Relaxed structures: Cu9Al4 with Ga on 4 of 16 Al sites

The cell and atoms relaxed within their starting symmetry. The learned potential PET-MAD chose the sites of any additives.

The crystal (Al12Cu36Ga4), relaxed in r2SCAN:
{"group": "P-43m", "cell": {"a": 8.632}, "sites": [["Al", "12i", 0.1911, 0.1911, 0.536], ["Cu", "4e", 0.1693, 0.1693, 0.8307], ["Cu", "4e", 0.3267, 0.3267, 0.3267], ["Cu", "4e", 0.3949, 0.3949, 0.6051], ["Cu", "6f", 0, 0, 0.3559], ["Cu", "6g", 0.1452, 0.5, 0.5], ["Cu", "12i", 0.0314, 0.3167, 0.3167], ["Ga", "4e", 0.1241, 0.1241, 0.1241]]}
